Relaxed structures: CaCd on amorphous HfO2

The learned potential PET-MAD made the oxide and the electrode by melting and quenching. DFT then relaxed the atoms toward forces of 0.1 eV/Å.

A periodic stack of oxide and electrode (Ca19Cd18Hf42O84), relaxed in r2SCAN:
163
Lattice="10.5 0 0 0 10.5 0 0 0 24.6176" pbc="T T T"
Hf 3.987 5.823 0.169
O 8.957 3.136 0.259
Hf 5.521 0.199 0.395
O 1.301 2.251 0.879
Hf 7.014 7.06 1.034
O 0.174 7.866 1.035
O 7.076 9.142 1.02
O 9.113 0.772 1.53
O 0.686 4.69 1.539
O 3.509 4.329 1.619
O 3 6.932 1.613
O 1.916 10.133 1.628
O 5.543 5.906 1.654
O 4.706 9.54 1.861
Hf 10.461 9.713 1.929
O 6.146 1.137 2.183
O 8.702 6.568 2.273
Hf 2.042 3.307 2.45
Hf 0.207 6.371 2.407
Hf 3.096 8.784 2.65
Hf 6.887 9.742 3.046
Hf 9.16 2.008 3.15
Hf 4.253 5.504 3.204
O 8.912 9.048 3.222
O 6.602 7.671 3.301
O 1.11 7.992 3.375
O 3.026 1.838 3.466
O 5.455 3.757 3.588
O 0.049 0.44 3.708
Hf 5.027 1.776 3.725
O 0.424 2.989 3.73
O 2.49 4.798 3.979
O 4.033 7.485 3.971
O 7.954 0.782 4.098
O 8.199 3.55 4.088
O 10.037 5.789 4.303
Hf 8.51 7.254 4.289
O 5.376 10.372 4.401
O 2.531 9.847 4.487
Hf 1.556 1.219 5.033
O 4.858 5.478 5.254
Hf 5.597 7.505 5.256
O 7.35 8.962 5.258
Hf 9.882 3.982 5.426
Hf 6.548 4.093 5.35
Hf 1.405 8.38 5.357
Hf 9.235 10.217 5.375
O 7.269 6.199 5.539
O 9.871 8.23 5.531
O 5.849 2.128 5.63
O 10.066 1.922 5.783
O 2.555 2.614 6.053
Hf 2.647 4.897 6.073
O 2.284 6.872 6.214
Hf 6.172 0.054 6.346
O 0.77 10.171 6.347
O 5.09 8.78 6.635
O 8.278 4.033 6.665
O 0.772 4.599 6.74
O 8.075 0.4 6.833
Ca 8.694 2.165 8.027
Ca 3.489 2.115 8.083
Ca 7.693 5.86 8.091
Cd 4.367 5.042 8.548
Ca 4.575 8.29 8.726
Ca 0.641 9.709 8.655
Ca 0.978 4.951 9.018
Cd 7.986 9.072 9.165
Cd 5.805 0.516 9.387
Cd 6.15 3.263 9.939
Cd 9.905 7.333 10.322
Cd 0.886 1.929 10.421
Cd 2.97 10.274 10.63
Cd 8.791 4.227 10.809
Cd 5.618 6.091 10.894
Cd 2.337 7.198 11.038
Cd 6.472 8.797 11.519
Ca 8.323 1.026 11.748
Ca 3.269 3.989 11.784
Ca 4.864 0.829 12.762
Cd 6.401 3.926 12.776
Cd 0.037 3.257 12.861
Ca 0.848 9.249 13.032
Ca 8.273 6.586 13.128
Cd 1.333 5.887 13.615
Ca 4.369 7.311 13.563
Cd 7.187 9.55 14.183
Cd 9.631 0.863 14.941
Cd 4.33 4.1 15.034
Ca 2.036 1.939 15.16
Ca 6.792 2.179 15.474
Ca 9.883 4.251 15.87
Cd 1.49 9.266 16.362
Ca 4.763 9.706 16.486
Ca 6.449 5.984 16.718
Ca 8.805 8.622 16.709
Ca 2.271 6.122 16.877
O 5.671 1.413 17.468
Hf 4.445 3.028 17.85
O 0.295 4.969 17.935
O 8.556 0.008 17.978
O 8.077 6.948 18.22
O 6.071 9.119 18.22
O 3.143 4.721 18.517
Hf 1.478 3.433 18.622
O 5.397 6.563 18.584
Hf 10.384 0.224 18.754
Hf 6.787 0.385 18.813
O 3.097 2.074 19.042
O 10.434 2.203 19.095
Hf 9.65 6.154 19.239
O 5.587 3.948 19.332
O 1.811 10.195 19.316
O 10.085 8.641 19.516
Hf 6.649 7.752 19.635
O 8.87 4.357 19.998
Hf 4.319 5.613 19.966
O 7.597 1.747 20.117
Hf 1.602 8.289 20.084
O 5.248 0.612 20.32
Hf 3.285 0.575 20.462
O 2.606 6.541 20.482
O 7.333 9.593 20.537
Hf 7.09 3.606 20.568
O 1.292 3.639 20.699
O 9.983 0.461 20.815
O 8.271 7.128 20.862
O 0.163 6.317 20.993
O 3.356 9.106 20.982
Hf 10.054 2.526 21.144
O 5.297 7.211 21.122
Hf 9.238 9.062 21.442
O 3.748 4.438 21.567
Hf 6.74 0.73 21.94
Hf 1.741 5.269 21.919
O 0.806 8.794 21.86
O 5.801 2.627 22.072
O 7.289 4.849 22.139
O 2.851 1.387 22.236
O 8.3 2.392 22.361
O 10.1 4.217 22.464
Hf 9.019 6.028 22.515
Hf 4.297 8.27 22.629
O 8.322 10.286 22.819
Hf 4.001 2.999 22.981
O 5.442 9.964 23.027
O 9.366 7.898 23.147
O 0.328 1.887 23.176
O 2.871 6.792 23.209
O 2.36 4.093 23.656
O 0.499 5.992 23.659
Hf 7.186 3.705 23.794
Hf 0.939 8.025 23.757
O 2.691 9.297 23.769
Hf 9.095 1.111 24.107
O 5.337 7.265 24.148
Hf 1.986 0.669 24.204
O 6.91 1.485 24.185
O 5.22 4.172 24.152
Hf 0.369 3.801 24.332
O 7.906 5.685 24.363
O 0.129 10.116 24.42
O 3.928 1.418 24.584

A periodic stack of oxide and electrode (Ca19Cd18Hf42O84), relaxed in r2SCAN:
163
Lattice="10.5 0 0 0 10.5 0 0 0 24.3476" pbc="T T T"
O 1.011 0.982 0.074
O 7.018 8.741 0.166
O 9.623 7.817 0.3
Hf 7.798 0.078 0.358
O 4.639 1.312 0.421
O 7.518 2.051 0.712
Hf 2.657 7.433 0.727
O 1.274 5.777 0.85
O 4.017 9.025 0.987
O 9.476 10.204 1.371
O 4.26 6.54 1.583
O 5.587 3.429 1.744
O 6.986 6.63 1.666
Hf 5.719 8.287 1.738
O 2.916 3.284 1.802
O 10.067 3.13 1.874
O 2.457 0.515 1.952
Hf 0.373 1.221 1.977
O 6.599 10.184 2.12
O 1.678 8.228 2.272
Hf 10.121 8.314 2.322
Hf 4.096 1.807 2.366
Hf 0.394 4.829 2.499
Hf 4.091 4.786 2.512
O 9.516 6.223 2.498
Hf 7.528 2.708 2.701
O 2.278 5.35 3.438
O 8.408 8.369 3.353
O 0.319 10.121 3.355
O 8.747 1.261 3.513
Hf 7.562 6.348 3.589
O 8.081 4.312 3.7
O 6.155 1.763 3.811
O 1.064 1.997 3.838
O 5.603 5.329 3.798
Hf 2.279 9.647 3.788
O 3.863 0.458 3.947
O 5.996 8.133 3.851
Hf 7.575 10.11 3.926
O 3.92 3.24 4.153
O 0.379 7.651 4.386
O 0.269 4.577 4.712
O 3.244 8.042 4.769
Hf 1.946 3.398 5.006
Hf 10.431 0.861 5.235
Hf 1.906 6.608 5.182
O 8.536 6.449 5.384
Hf 4.955 1.19 5.49
O 9.058 9.803 5.532
Hf 5.035 4.596 5.597
O 1.501 10.148 5.555
O 6.448 10.234 5.579
Hf 5.105 8.447 5.79
Hf 8.832 4.258 5.864
O 9.261 2.321 6.142
O 2.883 4.942 6.064
Hf 9.687 7.896 6.157
O 6.886 4.341 6.263
O 5.144 6.487 6.263
O 4.103 10.132 6.385
O 1.544 2.271 6.564
O 4.582 2.785 6.607
O 0.989 7.241 6.834
Ca 7.858 0.081 7.518
Ca 2.31 10.419 7.626
Ca 3.031 3.621 8.076
Ca 6.451 5.868 8.108
Ca 10.388 2.381 8.282
Cd 9.355 5.076 8.692
Cd 5.472 8.743 8.857
Ca 1.034 7.158 9.075
Cd 8.471 7.901 9.112
Cd 5.072 1.073 9.339
Cd 10.39 10.1 9.681
Cd 7.549 2.784 9.917
Cd 3.769 6.243 10.116
Cd 2.363 1.546 10.505
Cd 1.247 4.302 10.733
Cd 6.154 7.185 11.21
Ca 4.626 3.485 11.328
Ca 7.145 10.265 11.279
Ca 3.259 9.235 11.411
Ca 8.691 5.388 11.793
Ca 10.242 1.592 12.19
Cd 9.714 8.67 12.184
Cd 1.356 6.731 12.319
Cd 7.187 2.555 12.973
Cd 1.134 4.251 13.713
Ca 4.282 6.13 13.721
Cd 7.169 7.717 13.765
Ca 3.111 1.482 14.202
Cd 2.002 8.618 14.48
Cd 4.717 9.12 14.82
Ca 9.895 7.084 15.104
Ca 7.423 0.067 15.292
Cd 5.609 3.015 15.438
Ca 8.991 3.485 15.454
Ca 2.015 4.9 16.844
Ca 6.287 6.452 16.957
O 7.336 10.359 17.544
Ca 2.742 9.006 17.634
O 2.245 2.819 17.725
O 9.385 2.916 17.667
Hf 4.021 1.964 17.962
O 1.088 0.368 18.324
Hf 7.769 1.741 18.319
O 5.918 2.596 18.252
O 4.926 7.997 18.312
O 4.232 0.091 18.423
O 2.398 6.523 18.384
O 5.131 5.196 18.532
Hf 8.974 4.893 18.564
O 7.787 6.609 18.636
Hf 0.587 2.298 18.741
O 0.454 4.659 18.753
Hf 5.955 9.681 18.814
O 10.138 7.94 19.27
Hf 4.045 6.616 19.517
O 9.411 1.092 19.622
O 7.794 3.594 19.701
Hf 0.3 9.805 19.828
O 6.746 0.76 19.939
Hf 5.673 3.875 19.867
Hf 1.027 6.404 19.916
O 2.109 8.752 19.91
O 4.026 2.607 19.975
Hf 8.386 7.533 20.321
O 6.615 8.645 20.469
O 1.235 2.284 20.631
O 9.236 5.655 20.615
O 4.034 4.912 20.85
O 9.083 9.462 21.018
O 6.494 5.362 21.209
O 1.509 4.924 21.273
Hf 8.05 0.99 21.443
O 4.523 7.473 21.351
Hf 2.817 3.285 21.533
Hf 2.598 8.269 21.834
O 0.922 10.143 21.78
Hf 8.162 4.304 21.909
O 0.584 7.339 21.914
O 9.296 2.599 21.96
O 6.735 2.674 22.074
O 8.167 7.679 22.442
Hf 5.932 8.771 22.438
O 2.748 1.501 22.614
Hf 0.545 1.636 22.59
Hf 4.902 5.638 22.564
O 4.084 9.559 22.697
O 6.772 0.116 22.817
Hf 10.084 8.865 22.901
Hf 0.878 5.397 23.15
O 9.275 0.31 23.165
O 1.208 3.473 23.211
O 4.26 3.803 23.174
O 2.898 6.481 23.202
O 9.327 5.302 23.343
O 5.783 7.081 23.59
O 6.831 4.733 23.689
O 1.728 8.846 23.816
Hf 5.861 2.858 23.974
Hf 2.984 0.184 24.136
Hf 7.864 6.638 24.175

A periodic stack of oxide and electrode (Ca19Cd18Hf42O84), relaxed in r2SCAN:
163
Lattice="10.5 0 0 0 10.5 0 0 0 24.6161" pbc="T T T"
O 6.447 0.795 0.18
O 1.181 0.74 0.272
Hf 0.6 4.53 0.272
O 9.838 6.449 0.353
Hf 6.006 9.18 0.79
O 7.295 5.214 1.008
O 1.885 6.261 0.993
Hf 0.537 7.897 1.012
O 4.309 5.578 1.203
O 9.712 9.42 1.236
O 4.296 2.465 1.331
O 4.312 10.408 1.369
Hf 9.884 0.929 1.468
O 8.12 2.166 1.484
O 2.258 8.971 1.526
O 7.59 7.786 1.606
O 2.054 3.835 1.676
O 9.923 4.2 1.762
Hf 5.947 1.416 2.122
Hf 5.909 6.4 2.072
O 5.046 8.177 2.335
Hf 8.15 4.077 2.495
O 6.935 10.143 2.516
O 0.625 1.865 2.728
Hf 2.845 5.46 2.747
Hf 2.723 2.249 2.825
O 10.405 7.737 3.014
Hf 8.557 8.885 3.016
Hf 3.555 9.38 3.07
O 6.451 3.013 3.311
O 9.409 0.204 3.42
O 4.601 0.92 3.636
O 7.027 5.527 3.628
O 2.231 0.284 3.722
O 3.697 3.755 3.651
O 4.586 6.023 3.825
O 2.648 7.591 3.82
O 1.393 5.372 4.155
O 9.022 4.307 4.373
Hf 0.438 0.804 4.582
Hf 5.442 4.284 4.669
Hf 0.824 7.479 4.834
O 8.218 7.95 4.763
O 1.745 2.571 4.957
O 4.503 9.08 5.006
Hf 0.311 4.116 5.246
Hf 8.09 5.991 5.408
O 0.591 9.47 5.464
Hf 4.81 0.545 5.613
Hf 4.103 7.123 5.603
O 9.7 2.084 5.813
O 4.923 2.59 5.769
O 10.136 6.114 5.827
O 6.108 6.644 5.975
O 6.763 0.545 6.13
O 7.034 4.133 6.103
O 3.987 4.958 6.23
Hf 7.782 2.262 6.449
O 2.203 7.399 6.419
Hf 3.094 3.099 6.639
Ca 7.011 8.736 6.648
O 3.299 0.932 6.883
O 1.21 4.039 7.075
Ca 1.908 9.553 7.395
Ca 5.858 5.227 7.955
Ca 1.711 6.01 8.132
Cd 8.885 6.987 8.63
Cd 4.497 8.172 8.656
Ca 0.16 2.902 8.839
Ca 4.645 0.806 9.137
Cd 7.508 2.534 9.44
Cd 3.327 3.496 9.575
Ca 8.703 10.054 10.221
Cd 6.554 7.763 10.645
Cd 3.944 6.043 10.669
Ca 8.627 5.18 11.257
Cd 3.818 8.955 11.42
Cd 1.249 4.371 11.519
Ca 0.81 7.764 11.492
Ca 1.903 1.023 11.746
Ca 5.43 3.397 12.049
Cd 8.318 7.817 13.078
Ca 9.161 2.137 13.23
Cd 5.519 6.697 13.175
Ca 6.115 10.207 13.33
Cd 2.785 5.977 13.429
Cd 3.71 1.655 14.128
Cd 10.231 9.595 14.184
Cd 7.449 4.85 14.37
Cd 1.337 3.623 14.462
Ca 2.927 8.92 14.499
Ca 0.062 6.448 15.474
Cd 6.728 2.067 15.59
Ca 4.216 4.285 15.668
Cd 9.317 3.336 16.004
Cd 4.657 0.27 16.433
Ca 5.966 7.549 16.375
Ca 1.402 1.183 16.614
Ca 8.463 10.272 17.371
O 0.863 6.539 17.74
O 4.159 7.327 17.846
O 4.275 4.148 17.902
O 9.324 4.612 18.169
O 6.663 6.176 18.181
O 6.462 9.01 18.157
O 0.625 10.283 18.345
O 0.814 2.684 18.39
Hf 4.566 2.201 18.539
O 6.609 2.792 18.648
Hf 0.749 4.671 18.641
Hf 0.63 8.251 18.742
O 9.126 8.393 18.68
Hf 4.403 9.026 18.884
Hf 7.552 4.567 18.994
Hf 4.402 5.753 19.132
O 8.899 1.103 19.236
Hf 7.39 7.756 19.422
O 2.874 1.349 19.497
O 2.48 8.683 19.546
Hf 0.4 1.238 19.697
O 2.658 5.133 19.918
O 5.356 7.529 20.141
O 5.335 1.246 20.235
Hf 7.316 1.67 20.267
O 5.707 4.826 20.325
O 8.177 6.082 20.432
O 0.25 4.751 20.549
O 0.531 7.657 20.761
O 7.874 3.462 20.866
O 7.257 9.047 21.046
O 4.202 9.608 21.136
O 1.228 2.362 21.334
Hf 3.583 1.136 21.383
O 10.126 0.275 21.523
Hf 2.232 8.52 21.623
O 3.813 3.093 21.807
Hf 2.081 4.252 21.752
Hf 9.843 6.157 21.753
Hf 6.688 4.735 22.061
O 3.612 7.223 22.123
Hf 5.514 8.31 22.11
O 7.467 1.048 22.198
O 2.073 10.434 22.371
Hf 8.611 9.724 22.46
O 6.187 6.514 22.813
O 9.243 7.844 22.801
O 0.845 5.435 22.927
O 8.435 5.246 22.967
Hf 0.486 1.517 23.099
O 3.479 5.002 23.348
O 3.912 1.156 23.51
O 6.124 3.374 23.471
O 1.854 3.094 23.706
O 7.072 8.84 23.662
O 1.824 8.253 23.777
Hf 7.704 2.06 23.948
O 9.768 2.928 23.948
O 4.446 8.775 23.929
O 9.209 0.528 23.99
Hf 4.004 3.099 24.017
Hf 3.532 6.762 24.251
Hf 7.868 6.812 24.288
Hf 2.865 10.087 24.471

A periodic stack of oxide and electrode (Ca19Cd18Hf42O84), relaxed in r2SCAN:
163
Lattice="10.5 0 0 0 10.5 0 0 0 24.7439" pbc="T T T"
O 10.084 0.448 0.057
O 9.373 8.463 0.126
O 5.399 0.806 0.398
Hf 3.575 7.517 0.416
O 0.281 4.621 0.52
O 1.73 1.796 0.583
Hf 3.714 2.159 0.685
Hf 7.589 7.35 0.703
O 9.028 2.864 0.85
O 7.766 0.09 1.032
O 4.241 5.733 1.214
O 5.582 7.896 1.29
O 3.485 9.406 1.278
Hf 7.203 2.091 1.405
O 9.337 6.44 1.352
O 1.866 6.879 1.407
O 6.917 5.51 1.539
O 5.402 3.2 1.705
O 1.075 9.824 1.877
Hf 5.572 9.891 1.874
Hf 9.513 9.763 2.005
O 2.843 3.514 2.119
Hf 9.263 4.565 2.077
O 3.864 1.143 2.497
O 7.776 8.511 2.506
Hf 2.477 5.428 2.793
O 6.441 0.867 3.034
O 7.92 3.21 2.98
Hf 5.477 5.834 3.035
Hf 2.615 10.209 3.143
O 9.482 0.84 3.153
O 0.35 4.167 3.209
Hf 4.252 3.037 3.563
O 3.814 6.896 3.569
O 4.732 9.566 3.738
O 8.353 5.57 3.902
O 9.904 8.768 3.906
O 1.869 1.234 4.269
Hf 8.093 7.57 4.312
O 5.757 4.259 4.421
O 1.461 6.466 4.498
Hf 0.906 2.972 4.676
O 2.758 4.061 4.67
O 6.14 7.174 4.674
Hf 7.596 3.778 4.89
Hf 5.989 0.412 4.985
Hf 9.168 0.4 5.025
O 2.433 9.113 4.954
O 4.576 1.759 5.186
Hf 4.369 8.048 5.219
O 7.628 9.518 5.334
O 7.513 1.74 5.353
Hf 0.661 8.108 5.43
O 10.039 2.05 5.776
O 9.225 7.258 6.016
O 0.468 4.425 6.126
Hf 2.296 5.413 6.169
Ca 2.97 0.64 6.333
O 4.938 9.699 6.387
O 10.317 9.864 6.383
O 7.917 4.794 6.616
O 3.733 6.773 6.621
O 1.052 6.868 7.042
Hf 9.695 5.576 7.169
Ca 8.535 8.837 7.556
Ca 10.336 1.428 7.992
Ca 6.382 5.166 8.315
Cd 2.401 3.561 8.681
Ca 5.343 10.067 8.714
Ca 2.524 7.306 8.752
Cd 7.305 2.182 9.285
Cd 2.524 0.585 9.505
Cd 9.652 3.999 9.793
Cd 9.211 6.815 9.836
Cd 0.402 9.177 10.249
Cd 8.246 10.203 10.391
Cd 6.532 7.7 10.608
Cd 4.302 5.849 11.076
Ca 4.38 2.448 11.738
Ca 1.223 5.449 11.682
Ca 0.513 1.598 11.903
Ca 7.422 4.904 11.895
Ca 2.982 9.242 12.178
Cd 7.825 1.863 12.282
Cd 6.23 10.008 12.522
Ca 9.156 8.251 12.816
Cd 9.639 3.795 13.757
Ca 5.381 7.128 13.886
Cd 2.146 3.508 14.25
Cd 1.69 0.692 15.025
Cd 0.665 6.312 14.968
Cd 4.812 10.459 14.961
Ca 8.8 0.843 15.17
Cd 8.34 6.188 15.195
Cd 3.459 5.405 15.966
Ca 2.646 8.666 16.733
Ca 10.174 3.82 17.011
O 9.359 1.597 17.22
Ca 6.315 4.371 17.156
Ca 3.488 2.128 17.254
Ca 6.336 8.056 17.278
O 1.447 2.726 18.205
O 0.955 9.184 18.165
Hf 0.488 0.777 18.3
O 8.281 4.005 18.399
O 4.199 8.247 18.414
O 6.116 2.43 18.464
O 2.129 6.212 18.541
Hf 8.104 1.988 18.799
O 6.246 6.049 18.761
O 3.962 4.137 18.945
O 6.586 9.542 18.962
Hf 0.548 7.445 19.072
O 8.98 7.634 19.143
Hf 4.169 6.259 19.184
O 3.923 0.851 19.319
O 9.214 0.057 19.361
Hf 1.766 4.251 19.582
Hf 8.144 5.723 19.635
O 10.357 5.392 19.73
Hf 4.74 9.545 19.88
Hf 4.863 2.627 20.058
O 1.178 0.731 20.217
Hf 8.003 9.073 20.293
O 7.818 1.673 20.764
O 4.578 7.478 20.838
O 1.16 7.877 20.833
O 2.941 5.68 20.906
O 2.947 2.976 21.015
O 7.467 7.169 21.056
Hf 9.943 1.12 21.186
O 8.248 4.532 21.272
O 3.223 9.573 21.349
O 5.739 3.705 21.44
O 6.154 9.38 21.499
Hf 2.656 0.979 21.6
O 4.828 1.197 21.675
Hf 10.259 4.556 21.791
O 9.092 9.84 21.898
Hf 2.703 7.654 22.016
Hf 7.332 2.911 22.312
Hf 6.041 7.348 22.47
O 9.477 2.689 22.639
Hf 3.093 4.524 22.592
O 0.961 0.896 22.758
O 10.26 6.196 22.86
O 4.815 5.772 23.041
O 1.281 3.755 23.065
O 7.142 0.946 23.185
Hf 5.309 10.438 23.152
O 4.377 8.405 23.418
O 2.426 6.223 23.606
O 3.33 0.616 23.692
O 1.67 8.478 23.847
Hf 8.488 10.075 23.81
O 7.076 6.203 23.86
O 6.907 8.789 23.878
O 4.105 3.512 24.032
O 6.887 3.283 24.277
Hf 0.188 2.713 24.443
Hf 1.565 10.332 24.58
Hf 5.681 4.816 24.687
Hf 0.387 6.66 24.658

A periodic stack of oxide and electrode (Ca19Cd18Hf42O84), relaxed in r2SCAN:
163
Lattice="10.5 0 0 0 10.5 0 0 0 25.7228" pbc="T T T"
Hf 4.539 9.629 0.119
Hf 1.179 0.867 0.409
Hf 10.395 8.407 0.516
O 7.979 4.794 0.555
Hf 7.721 0.826 0.767
O 9.664 1.68 0.777
O 5.741 1.622 0.95
O 0.089 4.3 1.039
O 8.761 9.553 1.305
O 6.829 6.816 1.522
O 1.429 7.368 1.552
O 6.243 9.704 1.599
O 0.941 9.779 1.712
O 5.57 4.176 1.843
O 2.328 4.937 1.826
O 9.492 7.012 1.865
O 3.758 8.949 1.9
O 1.381 1.979 2.129
O 7.773 2.545 2.185
Hf 7.358 4.946 2.47
Hf 0.64 5.782 2.484
Hf 7.922 8.201 2.58
Hf 9.875 2.601 2.704
O 4 0.937 2.895
Hf 5.542 2.419 2.942
Hf 2.087 8.67 2.992
O 9.346 4.53 3.309
Hf 5.1 9.748 3.321
Hf 2.428 1.786 3.875
O 7.63 6.344 3.941
O 6.299 0.888 4.036
O 9.162 1.268 4.038
O 1.13 7.146 4.117
O 6.595 8.673 4.086
O 1.544 10.376 4.211
O 4.01 3.066 4.263
O 6.881 3.701 4.305
O 9.149 8.83 4.264
O 0.781 2.874 4.367
O 3.754 8.536 4.439
Hf 10.246 10.405 5.118
Hf 8.517 5.075 5.269
Hf 7.502 1.888 5.409
O 10.491 5.153 5.593
Hf 7.702 8.515 5.783
Hf 0.421 7.087 6.022
O 8.775 3.288 6.197
Hf 4.311 3.587 6.234
Hf 4.199 7.505 6.158
O 8.735 6.846 6.345
O 7.998 10.494 6.301
Hf 0.526 3.241 6.402
O 2.345 4.102 6.445
O 10.483 1.26 6.539
O 5.903 2.226 6.526
O 4.632 5.563 6.542
O 5.894 8.433 6.615
O 0.058 9.005 6.639
O 2.226 7.191 6.865
Ca 5.486 0.113 7.549
Ca 1.979 9.175 8.126
Cd 2.829 1.841 8.222
Ca 9.367 0.439 8.301
Ca 2.6 5.34 8.321
Cd 10.252 4.112 9.334
Ca 5.051 3.084 10.232
Cd 6.915 10.209 10.423
Cd 3.837 0.098 10.517
Cd 8.199 2.388 10.652
Ca 8.634 7.385 10.826
Ca 1.088 1.815 11.021
Cd 1.12 5.949 11.11
Cd 1.256 8.805 11.394
Ca 4.484 7.549 11.624
Cd 9.426 10.23 12.61
Cd 6.1 4.802 12.749
Ca 9.265 4.276 13.009
Ca 6.621 1.454 13.343
Ca 2.793 4.259 13.44
Ca 2.88 0.048 13.642
Cd 7.578 6.984 13.989
Cd 0.064 1.649 14.42
Ca 0.324 7.672 14.4
Cd 5.609 9.111 14.398
Cd 3.666 7.023 14.914
Cd 8.121 9.497 15.562
Cd 0.329 4.279 15.836
Ca 5.689 4.371 16.061
Cd 5.254 0.956 16.189
Cd 2.753 9.276 16.485
Cd 0.055 10.169 16.727
Ca 2.269 2.116 17.027
Ca 8.31 2.022 17.233
O 7.032 4.071 17.77
Ca 8.717 5.78 17.848
Ca 2.158 6.359 17.754
Ca 5.531 8.741 17.881
O 0.261 6.056 18.9
O 2.504 1.458 19.18
Hf 1.878 10.053 19.228
O 9.045 3.878 19.387
O 7.54 1.439 19.575
O 5.114 7.261 19.636
O 1.976 7.884 19.622
Hf 7.041 3.532 19.712
O 6.738 9.414 19.749
O 4.018 9.809 19.674
O 5.093 2.686 19.81
O 8.565 7.223 19.765
Hf 0.372 4.272 19.865
O 10.342 9.579 19.87
Hf 5.523 0.644 20.263
Hf 0.005 7.542 20.307
O 2.522 4.642 20.501
Hf 8.514 10.3 20.541
Hf 3.149 2.696 20.598
O 6.724 5.332 20.689
Hf 3.682 8.093 20.742
Hf 6.827 7.42 20.769
O 0.875 2.568 20.918
O 0.329 5.678 21.575
O 4.153 1.263 21.692
O 7.375 3.185 21.768
O 6.748 0.408 21.93
O 8.039 8.761 21.887
O 9.402 0.778 22.063
O 5.105 8.494 22.159
O 4.444 5.336 22.34
O 0.126 8.117 22.28
O 2.73 7.237 22.407
Hf 2.265 5.15 22.513
Hf 6.364 4.742 22.64
Hf 0.597 1.845 22.73
O 2.604 3.093 22.707
O 6.681 6.819 22.905
O 2.029 0.471 23.169
Hf 7.725 1.779 23.163
O 9.485 2.768 23.427
Hf 6.706 9.253 23.355
Hf 9.99 6.523 23.464
Hf 1.642 8.926 23.466
O 5.659 2.818 23.586
Hf 3.797 1.569 23.752
Hf 4.434 6.92 23.77
O 8.402 5.171 23.869
O 5.147 0.071 24.098
O 0.599 4.882 24.101
O 7.716 0.088 24.532
O 3.013 5.611 24.486
O 3.333 8.489 24.614
O 5.701 5.325 24.713
O 0.805 7.42 24.666
O 8.794 7.698 24.765
O 1.091 2.517 24.898
O 5.845 8.107 24.946
O 0.4 9.94 24.875
O 7.63 2.568 25.116
Hf 9.438 3.707 25.188
Hf 7.293 6.496 25.287
O 3.756 3.102 25.356
O 3.117 0.556 25.61
Hf 5.735 3.412 25.63
Hf 2.103 4.28 25.697
